Relaxed crystal structures

(C4H4N2)(C2I2) (P-1), relaxed in r2SCAN+rVV10:
{"group": "P-1", "cell": {"a": 4.225, "b": 7.074, "c": 7.782, "alpha": 111.26, "beta": 101.88, "gamma": 90.06}, "sites": [["C", "2i", 0.0469, 0.2002, 0.0472], ["C", "2i", 0.0966, 0.88, 0.8459], ["C", "2i", 0.4629, 0.4475, 0.5411], ["H", "2i", 0.0849, 0.3635, 0.0862], ["H", "2i", 0.1752, 0.7819, 0.7212], ["N", "2i", 0.1432, 0.0805, 0.8938], ["I", "2i", 0.3374, 0.2816, 0.683]]}

C4H4N2 (Pnnm), relaxed in r2SCAN+rVV10:
{"group": "Pnnm", "cell": {"a": 5.707, "b": 3.576, "c": 9.294}, "sites": [["N", "4e", 0, 0, 0.1503], ["C", "8h", 0.1825, 0.1267, 0.0748], ["H", "8h", 0.3306, 0.2335, 0.136]]}
